Relaxed surfaces of La2BiO2 (I4/mmm)

Miller indices refer to the conventional cell with roughly a = 4.1 Å, c = 13.9 Å. A slab's termination, or an adsorbate's site, needn't be the most stable one. Unless it was free, the lattice is the bulk crystal's, which may come from another functional.

A (103) slab (5 Bi, 10 La and 10 O atoms), relaxed in r2SCAN+rVV10:
25
Lattice="4.0605 0 0 -2.0303 9.331 0 0 0 29.4828" pbc="T T F"
O 2.03 2.535 7.803
La 0 3.474 8.488
La 2.03 0.371 8.674
Bi 2.03 6.412 8.833
O 0 1.281 9.344
O 2.03 0.1 10.946
Bi 2.03 4.148 11.472
La 0 7.161 11.721
La 0 1.016 11.778
O 2.03 8.114 12.512
O 0 6.729 14.026
Bi 2.03 1.379 14.741
La 0 4.436 14.653
La 2.03 7.654 14.83
O 2.03 5.361 15.457
O 0 3.976 16.971
La 0 1.743 17.705
La 2.03 4.929 17.762
Bi 0 7.942 18.011
O 2.03 2.659 18.536
O 0 1.478 20.139
Bi 0 5.678 20.65
La 2.03 2.388 20.809
La 2.03 8.616 20.995
O 2.03 0.224 21.68

A (101) slab (8 Bi, 16 La and 16 O atoms), relaxed in r2SCAN+rVV10:
40
Lattice="7.6298 0 0 2.161 7.8283 0 0 0 31.2511" pbc="T T F"
Bi 7.463 0.02 8.496
O 5.023 4.91 8.73
O 3.847 1.081 8.787
La 6.461 6.68 9.008
La 5.441 2.691 9.081
La 2.229 1.485 10.406
La 3.36 5.403 10.376
O 3.895 3.142 10.726
O 4.999 7.048 10.749
Bi 6.609 0.236 11.482
Bi 7.716 4.223 11.482
O 2.804 1.333 12.706
O 3.878 5.251 12.701
La 4.463 2.992 13.049
La 5.546 6.886 13.057
La 1.096 1.811 14.289
La 2.173 5.713 14.292
O 2.754 3.453 14.649
O 3.83 7.368 14.643
Bi 5.503 0.609 15.547
Bi 6.516 4.498 15.704
O 1.634 1.654 16.602
O 2.719 5.568 16.608
La 3.292 3.296 16.962
La 4.377 7.223 16.959
La 7.556 2.115 18.202
La 8.634 6.05 18.194
O 1.584 3.774 18.545
O 2.672 7.685 18.55
Bi 4.302 0.884 19.769
Bi 5.409 4.871 19.769
O 8.124 1.966 20.525
O 9.181 5.888 20.502
La 2.16 3.622 20.845
La 3.19 7.533 20.875
La 6.577 2.416 22.17
La 7.718 6.256 22.243
O 6.995 0.198 22.521
O 8.171 4.026 22.464
Bi 4.555 5.088 22.755

A (102) slab (12 Bi, 24 La and 24 O atoms), relaxed in r2SCAN+rVV10 with the first 26 atoms held:
60
Lattice="8.1211 0 0 0 16.3044 0 0 0 26.203" pbc="T T F"
O 2.03 1.042 11.341
O 6.091 1.042 11.341
Bi 2.03 5.118 11.341
Bi 6.091 5.118 11.341
O 2.03 9.194 11.341
O 6.091 9.194 11.341
La 0 2.097 11.947
La 4.061 2.097 11.947
La 2.03 15.281 12.496
La 6.091 15.281 12.496
O 0 0.031 13.101
O 4.061 0.031 13.101
O 0 8.183 13.101
O 4.061 8.183 13.101
Bi 0 12.259 13.101
Bi 4.061 12.259 13.101
La 2.03 9.238 13.707
La 6.091 9.238 13.707
La 0 6.117 14.256
La 4.061 6.117 14.256
Bi 2.03 3.096 14.862
Bi 6.091 3.096 14.862
O 2.03 7.172 14.862
O 6.091 7.172 14.862
O 2.03 15.324 14.862
O 6.091 15.324 14.862
O 2.03 2.83 7.837
O 6.091 2.947 7.807
La 0.021 3.859 8.381
La 4.04 3.859 8.381
Bi 2.03 6.558 8.579
La 2.03 0.815 9.047
La 6.091 0.857 9.046
O 4.063 1.898 9.554
O 8.119 1.898 9.554
O 4.077 10.278 9.63
O 8.104 10.278 9.63
Bi 4.072 14.198 9.649
Bi 8.11 14.198 9.649
La 2.03 11.225 10.096
La 6.091 11.264 10.15
La 0.001 8.211 10.724
La 4.06 8.211 10.724
La 0.001 0.004 15.479
La 4.06 0.004 15.479
La 2.03 13.293 16.107
La 6.091 13.255 16.053
O 4.063 6.316 16.649
O 8.119 6.316 16.649
Bi 4.072 10.321 16.554
Bi 8.11 10.321 16.554
O 4.077 14.24 16.573
O 8.104 14.24 16.573
La 2.03 7.399 17.156
La 6.091 7.357 17.157
Bi 2.03 1.657 17.624
La 0.021 4.356 17.822
La 4.04 4.356 17.822
O 6.091 5.267 18.396
O 2.03 5.384 18.366

A (105) slab (12 Bi, 24 La and 24 O atoms), relaxed in r2SCAN+rVV10:
60
Lattice="8.1211 0 0 -2.0303 12.3701 0 0 0 29.5625" pbc="T T F"
Bi -0.004 0.135 8.168
O 2.007 5.242 8.245
O 6.111 5.241 8.236
La 1.928 2.948 8.632
La 6.19 2.943 8.631
La 4.064 5.925 9.101
La -0.008 6.044 9.126
O 4.06 3.544 9.404
O -0.004 3.76 9.602
Bi 6.058 8.68 10.285
Bi 2.073 8.566 10.354
O 2.034 2.086 10.798
O 6.084 2.08 10.797
La 4.151 12.041 10.96
La -0.093 12.05 10.952
O 4.059 0.347 11.796
La -0.006 2.775 11.798
La 4.063 2.75 11.751
O 0 0.418 12.034
Bi 2.061 5.996 12.14
Bi 6.062 5.997 12.125
O -0.017 11.123 13.109
O 4.077 11.126 13.125
La -0.012 8.748 13.217
La 4.073 8.747 13.247
La 2.026 11.804 14.063
O 2.025 9.461 14.239
La 6.095 11.806 14.182
O 6.096 9.462 14.277
Bi 6.053 2.344 14.804
Bi 2.068 2.402 14.759
O -0.006 7.655 15.285
O 4.066 7.656 15.324
La -0.005 5.311 15.381
La 4.065 5.313 15.5
La 2.018 8.37 16.316
La 6.103 8.369 16.346
O 2.014 5.991 16.437
O 6.107 5.994 16.453
Bi 0.029 11.12 17.438
Bi 4.03 11.121 17.423
O 0 4.329 17.529
La 0.006 1.972 17.764
La 4.058 1.996 17.812
O 4.062 4.4 17.767
La 1.939 5.076 18.602
La 6.184 5.067 18.61
O 2.037 2.667 18.766
O 6.087 2.66 18.765
Bi 4.018 8.552 19.209
Bi 0.032 8.437 19.277
O 0.004 0.987 19.961
O 4.061 1.202 20.158
La 6.099 11.073 20.437
La 2.027 11.192 20.462
La 1.932 1.804 20.932
La 6.193 1.799 20.931
O -0.02 11.876 21.327
O 4.084 11.875 21.318
Bi 0.004 4.612 21.394
